Relaxed structures from a DFT study of an O vacancy near the interface of amorphous SiO2 on amorphous InGaZnO4 (model 2)

They can include metastable forms and reference structures, such as a clean host or a free molecule. Learned potentials proposed many of the starting structures, and made any amorphous part.

A reaction's end (Ga20H2In20O149Si35Zn20, charge +2), relaxed in r2SCAN:
246
Lattice="11 0 0 0 11 0 0 0 26.7144" pbc="T T T"
O 4.709 3.216 0.02
In 10.978 9.074 0.112
O 3.547 9.115 0.162
Zn 8.998 1.224 0.285
O 6.92 1.42 0.304
O 7.22 3.919 0.511
Zn 10.697 3.608 0.568
O 6.711 6.782 0.635
O 6.838 9.405 0.826
Zn 5.817 0.012 0.88
O 9.728 10.614 1.026
Ga 2.529 10.571 1.139
Zn 2.667 7.614 1.239
O 9.732 7.922 1.454
H 9.092 6.112 1.6
Zn 2.27 2.611 1.717
H 9.065 5.353 1.725
O 3.946 6.283 1.689
O 4.219 0.089 1.819
O 9.465 2.574 1.794
O 1.493 9.201 1.88
O 0.941 4.145 1.998
O 1.609 0.891 2.202
In 8.429 9.363 2.31
Zn 10.553 0.804 2.48
In 5.735 6.678 2.537
In 7.775 3.38 2.683
Zn 10.744 7.067 2.724
O 3.439 3.345 2.996
O 1.564 6.917 3.065
In 2.844 5.285 3.205
O 7.468 7.668 3.342
O 6.515 2.012 3.497
O 6.723 5.045 3.505
Ga 4.612 10.322 3.473
O 8.922 10.966 3.547
Ga 1.796 8.676 3.723
O 6.414 10.218 3.734
In 0.038 3.672 3.811
O 3.669 8.775 3.78
Zn 4.707 2.392 4.047
Zn 1.903 0.887 4.321
O 0.13 1.702 4.258
O 9.089 4.262 4.263
Ga 8.285 6.126 4.316
O 4.469 6.253 4.417
Ga 7.349 0.712 4.545
O 10.005 6.826 4.491
O 3.867 0.612 4.555
O 0.961 10.041 4.66
O 1.498 4.698 5.101
Zn 6.942 8.73 5.075
Zn 10.049 0.11 5.186
Ga 5.708 5.077 5.271
Ga 3.84 7.705 5.52
O 4.5 3.652 5.602
O 1.907 7.801 5.639
O 8.67 1.481 5.689
O 7.02 6.611 5.672
O 5.171 8.988 6.042
O 8.405 9.665 5.979
Ga 2.714 3.653 6.147
In 0.26 6.38 6.165
O 6.239 0.936 6.274
O 2.317 1.845 6.252
O 6.981 4.23 6.416
In 9.066 3.348 6.505
Ga 1.093 9.493 6.497
In 4.37 0.039 6.558
O 10.975 10.979 6.943
O 9.49 5.401 7.002
O 4.283 6.642 7.055
Zn 6.19 2.673 7.308
Ga 7.707 5.853 7.293
O 2.708 9.911 7.273
Zn 7.962 0.479 7.363
Ga 0.872 1.489 7.4
O 10.947 3.085 7.435
O 10.801 8.313 7.399
Ga 8.963 8.86 7.52
Zn 5.748 7.907 7.625
O 2.754 4.168 7.939
O 1.153 6.145 8.129
O 7.718 7.596 8.071
O 8.072 2.336 8.182
Ga 3.093 6.111 8.353
O 4.427 0.646 8.598
Zn 0.768 4.297 8.699
Zn 3.394 2.491 8.846
O 8.365 10.133 8.755
O 5.404 3.078 9.003
O 7.239 5.25 9.022
O 1.681 1.461 9.056
Ga 0.614 7.772 9.194
O 5.281 8.776 9.21
In 3.447 9.774 9.223
O 2.561 7.734 9.51
O 4.232 5.79 9.807
Ga 8.586 2.605 9.915
Ga 5.689 4.647 9.912
Ga 8.699 5.919 9.982
O 10.127 7.08 10.007
Zn 9.78 10.495 10.05
O 9.976 1.424 10.119
O 0.466 9.499 10.051
In 6.941 8.867 10.399
In 5.252 1.322 10.486
Ga 0.685 1.933 10.509
O 9.282 4.236 10.52
O 1.031 3.805 10.698
O 3.67 2.643 10.828
O 7.301 2.016 11.133
Ga 3.743 7.078 11.143
O 3.42 10.648 11.091
O 7.844 7.035 11.19
O 6.006 10.57 11.366
O 8.654 9.675 11.529
Ga 2.715 3.912 11.633
O 5.961 4.691 11.725
In 1.52 10.084 11.762
O 5.329 7.842 11.924
Zn 10.531 4.55 12.011
O 0.88 1.085 12.1
O 3.003 5.666 12.214
In 9.62 7.91 12.227
O 2.716 8.259 12.24
In 7.511 0.294 12.551
Zn 6.958 3.334 12.67
O 10.832 6.299 12.65
In 6.683 6.342 12.826
In 4.36 9.639 12.772
Zn 1.477 7.036 13.153
O 0.295 9.011 13.297
O 2.486 3.414 13.386
O 6.128 1.845 13.518
O 8.066 4.677 13.584
O 10.336 3.418 13.661
O 8.194 7.492 13.836
O 2.416 10.458 13.805
O 8.958 0.642 13.855
In 0.932 2.033 13.922
O 5.614 10.47 14.173
In 3.411 5.028 14.267
O 5.236 6.155 14.406
Si 1.116 9.812 14.493
Si 9.156 4.037 14.63
Si 5.575 0.978 14.781
O 0.148 0.034 14.988
O 2.126 6.481 15.052
Si 9.508 10.904 15.152
O 4.11 1.49 15.255
O 8.998 9.397 15.328
Si 8.152 8.035 15.362
O 8.309 2.938 15.456
O 3.992 8.199 15.581
O 1.615 2.45 15.75
Si 5.267 7.199 15.687
O 6.567 8.12 15.725
O 9.832 4.975 15.785
O 1.403 8.88 15.765
Si 2.493 7.731 16.046
O 6.569 1.091 16.062
O 3.838 3.959 16.142
Si 3.135 2.384 16.168
O 9.16 0.679 16.511
Si 7.97 1.763 16.506
O 8.764 7.154 16.547
O 5.071 6.202 16.948
Si 9.364 5.779 17.122
Si 4.643 4.713 17.403
O 2.532 7.482 17.624
O 3.146 1.939 17.704
O 5.92 3.834 17.747
O 7.957 2.317 18.011
O 8.249 4.968 17.966
O 10.528 6.165 18.175
O 0.719 0.778 18.432
Si 7.363 3.726 18.482
O 3.644 4.783 18.643
Si 1.992 1.761 18.818
Si 2.558 7.905 19.189
O 1.365 3.176 19.282
O 9.822 9.788 19.29
O 2.966 9.443 19.459
Si 10.827 0.051 19.59
Si 10.831 6.548 19.727
O 1.114 7.52 19.779
O 2.857 1.067 20.004
O 3.638 7.024 19.985
O 7.224 3.663 20.075
Si 3.772 5.434 20.13
O 9.914 1.138 20.401
O 0.09 5.149 20.528
O 9.675 7.434 20.459
Si 2.528 10.58 20.539
Si 9.268 8.993 20.635
O 0.931 10.48 20.645
Si 1.228 3.997 20.669
O 5.22 5.211 20.728
O 2.625 4.744 21.024
O 7.677 9.051 21.008
Si 6.502 4.445 21.281
Si 9.384 0.591 21.839
O 0.966 2.892 21.826
O 7.54 5.563 21.793
O 9.798 9.975 21.885
O 7.764 0.541 21.975
O 3.157 10.445 21.999
O 5.631 9.908 22.348
Si 7.222 10.014 22.26
O 5.985 3.399 22.392
O 10.024 1.524 22.993
Si 4.376 10.659 23.009
Si 0.436 2.292 23.212
Si 8.266 5.923 23.171
O 4.815 1.19 23.283
O 9.593 4.987 23.316
O 8.901 7.417 23.266
Si 5.303 2.677 23.635
O 7.794 9.672 23.761
O 1.363 1.261 24.079
O 3.961 3.42 24.232
O 0.425 3.519 24.267
O 0.858 6.063 24.337
O 7.242 5.6 24.366
Si 8.879 8.623 24.35
O 3.924 10.009 24.419
Si 10.708 4.933 24.455
O 6.414 2.711 24.84
O 3.147 7.432 24.818
O 10.259 9.176 24.905
Si 2.006 6.44 25.417
O 5.559 8.296 25.442
Si 3.987 8.715 25.373
Si 1.176 1.313 25.697
Si 3.431 3.581 25.744
O 8.158 7.943 25.704
O 2.716 5.021 25.929
O 10.011 4.938 25.968
In 8.008 5.571 26.201
O 10.762 1.893 26.255
O 2.343 2.421 26.287
O 1.492 10.852 26.316
Si 6.284 2.828 26.444
Si 6.75 8.169 26.489
O 1.271 7.21 26.64

A reaction's end (Ga20H2In20O149Si35Zn20, charge +2), relaxed in r2SCAN:
246
Lattice="11 0 0 0 11 0 0 0 26.7144" pbc="T T T"
O 4.705 3.187 0.003
In 0.109 9.222 0.067
O 6.906 1.355 0.227
O 3.597 9.118 0.157
Zn 8.986 1.207 0.259
Zn 10.722 3.563 0.591
O 7.199 3.83 0.571
O 6.773 6.756 0.668
H 9.249 7.668 0.742
Zn 5.794 10.974 0.838
O 6.803 9.361 0.861
O 9.72 10.607 1.034
Zn 2.652 7.623 1.208
Ga 2.57 10.599 1.151
O 9.828 8.003 1.444
Zn 2.286 2.633 1.725
H 9.302 5.491 1.655
O 3.945 6.318 1.683
O 4.235 0.099 1.833
O 9.479 2.519 1.774
O 1.493 9.232 1.823
O 0.922 4.159 2.042
O 1.611 0.914 2.185
Zn 10.617 6.439 2.417
In 8.37 9.444 2.359
Zn 10.542 0.831 2.48
In 5.738 6.694 2.53
In 7.824 3.393 2.687
O 1.431 6.879 2.917
O 3.467 3.399 2.961
In 2.817 5.328 3.192
O 7.481 7.711 3.313
O 8.894 0.035 3.545
O 6.523 2.051 3.508
O 6.759 5.075 3.495
Ga 4.584 10.289 3.485
Ga 1.657 8.598 3.658
O 6.398 10.235 3.732
O 3.568 8.776 3.755
In 0.045 3.65 3.867
Zn 4.7 2.405 4.01
Zn 1.89 0.839 4.298
O 0.138 1.675 4.276
O 9.085 4.18 4.332
Ga 8.292 6.139 4.269
O 10.039 6.73 4.343
O 4.468 6.272 4.397
O 3.849 0.619 4.53
Ga 7.316 0.744 4.567
O 0.899 10.009 4.612
O 1.518 4.701 5.091
Zn 6.928 8.729 5.074
Zn 10.016 0.098 5.194
Ga 5.712 5.094 5.245
Ga 3.797 7.733 5.481
O 4.507 3.661 5.583
O 7.032 6.636 5.636
O 1.852 7.771 5.566
O 8.649 1.469 5.726
O 8.424 9.646 5.928
O 5.139 9.014 5.994
Ga 2.728 3.659 6.14
In 0.219 6.385 6.115
O 6.208 0.954 6.281
O 2.34 1.845 6.265
O 6.958 4.266 6.42
In 4.322 0.078 6.546
In 9.041 3.368 6.497
Ga 1.069 9.485 6.454
O 10.985 10.983 6.927
O 9.474 5.433 6.998
O 4.24 6.687 7.029
O 2.695 9.873 7.233
Zn 6.158 2.707 7.296
Ga 7.69 5.889 7.278
Zn 7.938 0.523 7.387
Ga 0.864 1.502 7.381
O 10.942 3.103 7.398
O 10.779 8.319 7.37
Ga 8.943 8.878 7.498
Zn 5.705 7.947 7.597
O 2.749 4.186 7.929
O 7.675 7.633 8.048
O 1.136 6.161 8.096
O 8.046 2.379 8.185
Ga 3.072 6.133 8.337
O 4.386 0.657 8.591
Zn 0.759 4.313 8.67
O 8.357 10.159 8.728
Zn 3.37 2.507 8.845
O 1.655 1.476 9.047
O 5.384 3.091 9.001
O 7.225 5.278 9.011
Ga 0.593 7.781 9.167
O 5.258 8.803 9.195
In 3.412 9.783 9.206
O 2.537 7.744 9.502
O 4.223 5.814 9.788
Ga 8.567 2.625 9.917
Ga 5.677 4.667 9.9
Ga 8.685 5.93 9.975
O 10.106 7.098 9.985
O 0.454 9.51 10.038
Zn 9.769 10.508 10.031
O 9.956 1.44 10.111
In 6.911 8.872 10.396
In 5.229 1.33 10.477
Ga 0.666 1.951 10.503
O 9.263 4.252 10.526
O 1.016 3.823 10.684
O 3.648 2.65 10.826
O 7.281 2.027 11.126
Ga 3.732 7.092 11.135
O 3.406 10.656 11.079
O 7.834 7.05 11.184
O 5.993 10.585 11.364
O 8.639 9.69 11.51
Ga 2.699 3.929 11.625
O 5.952 4.709 11.714
In 1.507 10.098 11.755
O 5.322 7.858 11.914
Zn 10.521 4.564 12.008
O 0.867 1.101 12.094
O 3.001 5.679 12.208
In 9.613 7.928 12.211
O 2.71 8.274 12.235
In 7.508 0.309 12.542
O 10.829 6.319 12.629
Zn 6.948 3.35 12.66
In 6.679 6.356 12.821
In 4.353 9.659 12.768
Zn 1.475 7.046 13.147
O 0.284 9.028 13.292
O 2.474 3.431 13.379
O 6.138 1.86 13.522
O 8.06 4.692 13.576
O 10.329 3.433 13.659
O 8.957 0.677 13.845
O 8.194 7.511 13.828
O 2.406 10.473 13.798
In 0.926 2.046 13.92
O 5.622 10.482 14.17
In 3.411 5.032 14.267
O 5.233 6.162 14.4
Si 1.107 9.826 14.489
Si 9.149 4.057 14.627
Si 5.583 0.99 14.782
O 0.14 0.048 14.989
O 2.127 6.489 15.045
Si 9.496 10.94 15.147
O 4.109 1.494 15.234
O 8.966 9.44 15.313
Si 8.155 8.057 15.354
O 8.298 2.972 15.468
O 3.997 8.202 15.584
O 1.623 2.465 15.745
Si 5.269 7.199 15.686
O 6.573 8.114 15.73
O 9.834 5.002 15.77
O 1.405 8.889 15.757
Si 2.494 7.739 16.042
O 6.563 1.122 16.074
O 3.86 3.952 16.146
Si 3.144 2.382 16.161
O 9.154 0.716 16.508
Si 7.963 1.8 16.523
O 8.808 7.199 16.534
O 5.081 6.197 16.944
Si 9.371 5.807 17.107
Si 4.646 4.716 17.415
O 2.532 7.483 17.619
O 3.162 1.907 17.688
O 5.912 3.848 17.824
O 8.229 5.012 17.926
O 7.961 2.358 18.03
O 10.53 6.159 18.177
O 0.737 0.75 18.436
Si 7.381 3.775 18.512
O 3.628 4.801 18.637
Si 2.014 1.736 18.807
Si 2.561 7.898 19.187
O 1.396 3.162 19.251
O 9.855 9.748 19.306
O 2.971 9.436 19.451
Si 10.848 0.024 19.597
Si 10.846 6.526 19.731
O 1.119 7.511 19.778
O 2.881 1.053 19.999
O 3.64 7.023 19.992
O 7.324 3.78 20.116
Si 3.787 5.433 20.129
O 9.92 1.104 20.398
O 0.123 5.121 20.514
O 9.691 7.397 20.485
Si 2.55 10.569 20.542
Si 1.262 3.97 20.645
O 5.249 5.223 20.704
Si 9.296 8.96 20.654
O 0.953 10.479 20.664
O 2.654 4.719 21.024
O 7.707 9.02 21.034
Si 6.513 4.476 21.326
Si 9.412 0.563 21.846
O 1.003 2.836 21.774
O 9.827 9.946 21.9
O 7.795 0.513 22.002
O 7.45 5.578 22.02
O 3.188 10.42 21.997
Si 7.255 9.986 22.283
O 5.95 3.368 22.355
O 5.664 9.894 22.355
O 10.069 1.501 22.986
Si 4.404 10.643 23.009
Si 0.491 2.257 23.174
O 4.816 1.177 23.287
O 9.634 4.947 23.321
Si 8.3 5.884 23.345
O 8.943 7.381 23.382
Si 5.295 2.669 23.625
O 7.816 9.641 23.789
O 1.408 1.229 24.058
O 3.954 3.418 24.217
O 0.524 3.497 24.209
O 0.92 6.05 24.277
Si 10.791 4.899 24.421
Si 8.925 8.632 24.404
O 3.976 9.991 24.424
O 7.425 5.574 24.65
O 6.412 2.725 24.82
O 3.191 7.428 24.807
O 10.311 9.229 24.9
Si 2.031 6.448 25.387
O 5.608 8.248 25.437
Si 4.04 8.696 25.373
Si 1.198 1.332 25.669
Si 3.436 3.59 25.733
O 8.256 8.024 25.826
O 2.737 5.036 25.93
O 10.176 4.888 25.956
O 10.765 1.863 26.217
O 2.331 2.449 26.28
O 1.558 10.88 26.303
Si 6.277 2.792 26.427
In 8.213 5.468 26.497
Si 6.778 8.127 26.506
O 1.271 7.242 26.581

A reaction's end (Ga20H2In20O149Si35Zn20, charge +2), relaxed in r2SCAN:
246
Lattice="11 0 0 0 11 0 0 0 26.7144" pbc="T T T"
O 4.721 3.285 -0.002
O 3.511 9.074 0.147
In 10.922 9.056 0.121
Zn 8.998 1.288 0.258
O 6.939 1.53 0.288
Zn 10.755 3.596 0.57
O 7.223 4.031 0.564
O 6.731 6.9 0.773
O 6.751 9.508 0.819
Zn 5.804 0.161 0.877
O 9.697 10.652 0.993
Ga 2.495 10.534 1.079
Zn 2.577 7.586 1.167
O 9.665 7.955 1.484
Zn 2.418 2.537 1.648
O 3.86 6.299 1.69
O 4.162 0.117 1.754
O 9.534 2.567 1.822
H 9.247 5.358 1.825
O 1.442 9.169 1.819
O 1.051 4.082 1.973
O 1.581 0.88 2.157
In 8.389 9.438 2.237
Zn 10.508 0.785 2.462
Zn 10.439 6.542 2.475
In 7.929 3.654 2.625
In 5.63 6.744 2.559
O 3.465 3.36 2.982
O 1.284 6.798 3.001
In 2.753 5.285 3.161
O 7.181 8.012 3.437
Ga 4.49 10.329 3.419
O 6.625 2.334 3.532
O 8.851 10.997 3.537
O 6.916 5.31 3.644
Ga 1.618 8.533 3.63
O 3.542 8.762 3.714
O 6.29 10.509 3.674
In 0.286 3.426 3.761
Zn 4.746 2.425 4.008
Zn 1.864 0.7 4.216
O 0.138 1.521 4.328
O 9.367 3.944 4.413
O 4.455 6.238 4.392
O 3.79 0.662 4.478
Ga 7.344 0.917 4.463
H 9.48 4.939 4.513
O 9.802 6.488 4.472
Ga 8.004 6.741 4.473
O 0.871 9.918 4.617
O 1.538 4.619 5.102
Zn 6.783 9.207 5.106
Zn 9.983 10.936 5.2
Ga 5.717 5.094 5.295
Ga 3.764 7.718 5.463
O 4.557 3.638 5.617
O 1.837 7.707 5.562
O 8.651 1.329 5.766
O 8.557 9.279 5.825
O 6.831 6.716 5.976
O 5.058 9.062 5.968
O 6.178 0.978 6.247
Ga 2.765 3.624 6.191
In 0.277 6.3 6.198
O 7.059 4.214 6.348
O 2.428 1.796 6.373
In 4.226 0.199 6.531
In 9.143 3.209 6.535
Ga 1.103 9.445 6.472
O 0.012 10.939 6.93
O 9.558 5.279 7.049
O 4.149 6.658 7.01
O 2.72 9.855 7.232
Zn 6.14 2.737 7.276
Ga 7.757 5.724 7.341
Zn 7.835 0.519 7.425
O 10.879 8.263 7.405
Ga 0.92 1.431 7.454
O 10.996 3.025 7.493
Zn 5.697 7.814 7.455
Ga 9.044 8.791 7.511
O 2.831 4.16 7.935
O 8.037 2.36 8.186
O 1.118 6.084 8.205
O 8.154 7.372 8.295
Ga 3.055 6.022 8.36
O 4.433 0.627 8.597
O 8.392 10.128 8.63
Zn 3.341 2.513 8.889
Zn 0.28 4.409 8.867
O 5.392 3.069 9.002
O 5.455 8.772 9.021
O 1.7 1.388 9.12
O 7.216 5.194 9.06
Ga 0.677 7.809 9.223
In 3.564 9.719 9.168
O 2.603 7.747 9.505
O 4.234 5.799 9.804
Ga 8.727 6.147 9.815
Ga 8.616 2.715 9.885
Ga 5.667 4.633 9.94
O 0.494 9.566 9.996
Zn 9.791 10.53 9.974
O 9.96 1.471 10.123
O 9.512 4.378 10.187
O 10.307 7.084 10.189
In 6.933 8.873 10.422
In 5.273 1.346 10.457
Ga 0.687 1.932 10.531
O 1.039 3.788 10.768
O 3.693 2.644 10.854
O 7.35 2.139 11.122
Ga 3.722 7.068 11.148
O 3.482 10.573 11.057
O 7.877 7.066 11.178
O 6.069 10.626 11.325
O 8.687 9.708 11.461
Ga 2.725 3.902 11.664
In 1.555 10.093 11.719
O 5.921 4.719 11.758
O 5.332 7.881 11.857
Zn 10.552 4.636 11.952
O 0.9 1.078 12.113
O 3.001 5.663 12.225
In 9.658 7.935 12.233
O 2.71 8.241 12.259
In 7.602 0.369 12.472
Zn 6.924 3.371 12.71
O 10.796 6.296 12.805
In 6.704 6.378 12.802
In 4.359 9.642 12.795
Zn 1.476 7.024 13.182
O 0.298 9.056 13.263
O 2.537 3.41 13.419
O 6.161 1.822 13.488
O 8.092 4.731 13.53
O 10.335 3.447 13.606
O 9.013 0.701 13.818
O 8.171 7.584 13.809
O 2.444 10.458 13.782
In 0.93 2.07 13.916
O 5.63 10.457 14.179
In 3.451 5.041 14.279
O 5.262 6.201 14.389
Si 1.133 9.831 14.466
Si 9.174 4.083 14.587
Si 5.607 0.97 14.767
O 0.176 0.053 14.983
O 2.166 6.481 15.077
Si 9.531 10.971 15.135
O 4.141 1.49 15.234
Si 8.166 8.097 15.348
O 8.964 9.487 15.323
O 8.283 3.007 15.408
O 4.017 8.222 15.587
O 1.637 2.45 15.745
Si 5.288 7.218 15.693
O 1.417 8.882 15.728
O 9.858 4.992 15.758
O 6.596 8.122 15.773
O 6.6 1.128 16.047
O 3.883 3.946 16.142
Si 2.516 7.752 16.051
Si 3.161 2.375 16.151
O 9.2 0.785 16.477
Si 7.986 1.844 16.488
O 8.87 7.219 16.482
O 5.074 6.199 16.932
Si 9.391 5.823 17.081
Si 4.64 4.722 17.419
O 2.55 7.532 17.632
O 3.167 1.917 17.685
O 5.905 3.87 17.857
O 8.215 5.061 17.888
O 7.98 2.413 17.992
O 10.54 6.164 18.165
O 0.737 0.753 18.423
Si 7.393 3.818 18.504
O 3.599 4.817 18.621
Si 2.007 1.747 18.795
O 1.375 3.165 19.245
Si 2.568 7.911 19.209
O 9.851 9.759 19.286
O 2.983 9.443 19.502
Si 10.842 0.035 19.584
Si 10.84 6.537 19.721
O 1.119 7.516 19.78
O 2.872 1.073 19.992
O 3.641 7.019 20.005
O 7.367 3.831 20.113
Si 3.768 5.425 20.124
O 9.909 1.117 20.376
O 0.101 5.13 20.506
O 9.678 7.41 20.461
Si 1.235 3.975 20.639
Si 9.277 8.972 20.63
Si 2.54 10.598 20.558
O 5.226 5.172 20.687
O 0.942 10.496 20.661
O 2.63 4.719 21.016
O 7.684 9.031 20.996
Si 6.499 4.457 21.327
Si 9.384 0.575 21.819
O 0.967 2.853 21.777
O 7.763 0.526 21.947
O 9.8 9.959 21.876
O 3.163 10.502 22.023
O 7.358 5.57 22.098
Si 7.221 10.002 22.24
O 5.953 3.305 22.319
O 5.628 9.899 22.32
O 10.027 1.508 22.97
Si 4.396 10.651 23.026
Si 0.445 2.269 23.173
O 9.566 4.95 23.343
O 4.872 1.152 23.382
Si 8.233 5.89 23.403
O 8.873 7.39 23.375
Si 5.326 2.668 23.637
O 7.782 9.679 23.749
O 1.372 1.242 24.044
O 3.971 3.418 24.197
O 0.458 3.501 24.218
O 0.872 6.047 24.237
Si 10.734 4.908 24.427
Si 8.859 8.65 24.386
O 3.936 9.973 24.417
O 6.44 2.81 24.829
O 7.431 5.611 24.757
O 3.135 7.412 24.787
O 10.255 9.206 24.904
Si 1.978 6.424 25.353
Si 3.976 8.679 25.364
O 5.538 8.237 25.462
Si 1.183 1.305 25.659
Si 3.439 3.591 25.705
O 8.153 8.075 25.794
O 2.687 5.011 25.887
O 10.164 4.941 25.985
O 10.78 1.899 26.227
O 2.382 2.395 26.253
O 1.479 10.84 26.273
Si 6.32 2.96 26.434
Si 6.715 8.225 26.528
In 8.302 5.763 26.588
O 1.21 7.179 26.568

A reaction's end (Ga20H2In20O149Si35Zn20, charge +2), relaxed in r2SCAN:
246
Lattice="11 0 0 0 11 0 0 0 26.7144" pbc="T T T"
O 4.712 3.217 0.015
In 10.982 9.076 0.108
O 3.55 9.117 0.158
Zn 9 1.226 0.281
O 6.922 1.422 0.297
O 7.223 3.92 0.506
Zn 10.699 3.609 0.564
O 6.714 6.784 0.633
O 6.839 9.407 0.822
Zn 5.82 0.015 0.877
O 9.731 10.616 1.021
Ga 2.532 10.573 1.135
Zn 2.67 7.615 1.234
O 9.736 7.923 1.449
H 9.096 6.11 1.597
Zn 2.272 2.613 1.712
H 9.068 5.351 1.721
O 3.949 6.285 1.685
O 4.222 0.09 1.815
O 9.467 2.575 1.79
O 1.496 9.203 1.875
O 0.943 4.146 1.993
O 1.612 0.893 2.198
In 8.432 9.364 2.305
Zn 10.556 0.805 2.475
In 5.737 6.681 2.535
In 7.776 3.381 2.679
Zn 10.746 7.067 2.719
O 3.443 3.346 2.99
O 1.567 6.918 3.059
In 2.846 5.286 3.201
O 7.471 7.67 3.338
O 6.517 2.011 3.492
O 6.725 5.046 3.501
Ga 4.615 10.323 3.469
O 8.925 10.966 3.543
Ga 1.8 8.677 3.718
O 6.417 10.219 3.73
In 0.041 3.672 3.807
O 3.672 8.776 3.775
Zn 4.709 2.393 4.043
Zn 1.905 0.888 4.317
O 0.132 1.702 4.253
O 9.091 4.263 4.258
Ga 8.287 6.127 4.312
O 4.471 6.254 4.413
Ga 7.351 0.712 4.541
O 10.008 6.826 4.486
O 3.869 0.612 4.551
O 0.964 10.042 4.655
O 1.501 4.699 5.097
Zn 6.945 8.731 5.072
Zn 10.052 0.112 5.182
Ga 5.711 5.078 5.267
Ga 3.843 7.706 5.516
O 4.502 3.653 5.597
O 1.91 7.801 5.635
O 8.672 1.482 5.684
O 7.023 6.612 5.668
O 5.174 8.989 6.038
O 8.407 9.667 5.976
Ga 2.716 3.654 6.143
O 2.319 1.847 6.247
In 0.262 6.381 6.161
O 6.242 0.937 6.269
O 6.984 4.231 6.412
In 9.069 3.349 6.501
Ga 1.096 9.494 6.492
In 4.372 0.04 6.554
O 10.977 10.98 6.938
O 9.493 5.402 6.997
O 4.286 6.643 7.051
Zn 6.193 2.673 7.304
Ga 7.71 5.853 7.289
O 2.711 9.912 7.268
Zn 7.965 0.48 7.358
Ga 0.875 1.49 7.396
O 10.95 3.087 7.43
O 10.804 8.314 7.394
Ga 8.967 8.86 7.516
Zn 5.75 7.907 7.622
O 2.756 4.169 7.934
O 1.156 6.146 8.125
O 7.721 7.596 8.066
O 8.074 2.336 8.178
Ga 3.095 6.112 8.349
O 4.43 0.647 8.594
Zn 0.77 4.298 8.694
Zn 3.397 2.493 8.841
O 8.368 10.133 8.752
O 5.407 3.079 8.999
O 7.241 5.251 9.018
O 1.684 1.462 9.051
Ga 0.617 7.774 9.19
O 5.285 8.777 9.206
In 3.45 9.775 9.219
O 2.564 7.735 9.505
O 4.235 5.791 9.802
Ga 8.589 2.607 9.911
Ga 5.691 4.648 9.908
Ga 8.702 5.921 9.976
O 10.13 7.083 10.001
O 0.471 9.502 10.046
Zn 9.784 10.496 10.046
O 9.979 1.425 10.113
In 6.946 8.87 10.393
In 5.255 1.323 10.482
Ga 0.689 1.934 10.505
O 9.286 4.238 10.514
O 1.034 3.806 10.694
O 3.672 2.643 10.823
O 7.305 2.018 11.129
Ga 3.747 7.079 11.139
O 3.424 10.65 11.087
O 7.847 7.037 11.185
O 6.011 10.571 11.361
O 8.659 9.677 11.526
Ga 2.718 3.914 11.628
O 5.963 4.693 11.72
In 1.524 10.086 11.758
O 5.332 7.843 11.92
Zn 10.534 4.551 12.005
O 0.883 1.086 12.096
O 3.007 5.667 12.209
In 9.624 7.911 12.222
O 2.72 8.261 12.234
In 7.515 0.296 12.547
O 10.837 6.301 12.644
Zn 6.961 3.336 12.665
In 6.687 6.343 12.82
In 4.365 9.64 12.767
Zn 1.481 7.037 13.148
O 0.299 9.012 13.292
O 2.49 3.415 13.381
O 6.131 1.847 13.514
O 8.071 4.679 13.577
O 10.34 3.421 13.656
O 8.964 0.648 13.848
O 8.198 7.493 13.83
O 2.421 10.459 13.8
In 0.935 2.034 13.917
O 5.62 10.472 14.168
In 3.415 5.029 14.262
O 5.24 6.155 14.401
Si 1.12 9.813 14.488
Si 9.16 4.039 14.624
Si 5.578 0.979 14.776
O 0.152 0.035 14.983
O 2.13 6.482 15.047
Si 9.511 10.908 15.145
O 4.113 1.489 15.251
O 8.997 9.403 15.319
O 8.312 2.94 15.45
Si 8.156 8.037 15.356
O 3.997 8.199 15.576
O 1.618 2.451 15.745
Si 5.271 7.199 15.681
O 6.571 8.119 15.721
O 9.834 4.977 15.78
O 1.407 8.881 15.761
Si 2.497 7.732 16.041
O 6.572 1.094 16.057
O 3.844 3.958 16.136
Si 3.138 2.383 16.163
O 9.164 0.682 16.504
Si 7.974 1.766 16.5
O 8.774 7.16 16.541
O 5.075 6.201 16.943
Si 9.366 5.782 17.116
Si 4.644 4.713 17.399
O 2.537 7.484 17.618
O 3.149 1.94 17.699
O 5.919 3.835 17.751
O 7.962 2.321 18.004
O 8.246 4.973 17.956
O 10.529 6.164 18.171
O 0.722 0.779 18.427
Si 7.367 3.729 18.478
O 3.64 4.787 18.634
Si 1.995 1.762 18.813
Si 2.562 7.906 19.184
O 1.368 3.176 19.278
O 9.825 9.79 19.285
O 2.971 9.443 19.454
Si 10.83 0.052 19.584
Si 10.835 6.549 19.723
O 1.117 7.522 19.772
O 2.86 1.068 20
O 3.641 7.025 19.982
O 7.238 3.667 20.073
Si 3.774 5.434 20.122
O 9.919 1.139 20.398
O 0.095 5.151 20.524
O 9.679 7.436 20.454
Si 2.531 10.58 20.535
Si 9.271 8.995 20.631
O 0.934 10.48 20.639
Si 1.232 3.997 20.665
O 5.226 5.207 20.711
O 2.631 4.743 21.02
O 7.68 9.052 21.004
Si 6.506 4.447 21.274
Si 9.388 0.592 21.835
O 0.969 2.893 21.822
O 7.538 5.568 21.793
O 9.802 9.976 21.881
O 7.767 0.542 21.971
O 3.159 10.445 21.995
O 5.635 9.911 22.342
Si 7.225 10.016 22.255
O 5.986 3.402 22.385
O 10.028 1.525 22.989
Si 4.379 10.661 23.005
Si 0.439 2.293 23.208
Si 8.268 5.923 23.169
O 4.815 1.193 23.276
O 9.595 4.987 23.311
O 8.904 7.417 23.264
Si 5.305 2.68 23.629
O 7.797 9.673 23.756
O 1.366 1.262 24.075
O 3.963 3.422 24.227
O 0.428 3.52 24.263
O 0.86 6.064 24.332
Si 8.882 8.624 24.347
O 7.245 5.6 24.365
O 3.929 10.011 24.415
Si 10.71 4.934 24.451
O 6.415 2.713 24.834
O 3.148 7.435 24.812
O 10.261 9.179 24.901
Si 2.008 6.442 25.412
O 5.561 8.295 25.438
Si 3.99 8.716 25.369
Si 1.179 1.315 25.692
Si 3.433 3.583 25.739
O 8.16 7.945 25.701
O 2.719 5.023 25.924
O 10.013 4.939 25.964
In 8.011 5.574 26.2
O 10.765 1.894 26.251
O 2.346 2.423 26.283
O 1.496 10.854 26.312
Si 6.286 2.829 26.438
Si 6.752 8.17 26.486
O 1.273 7.212 26.635
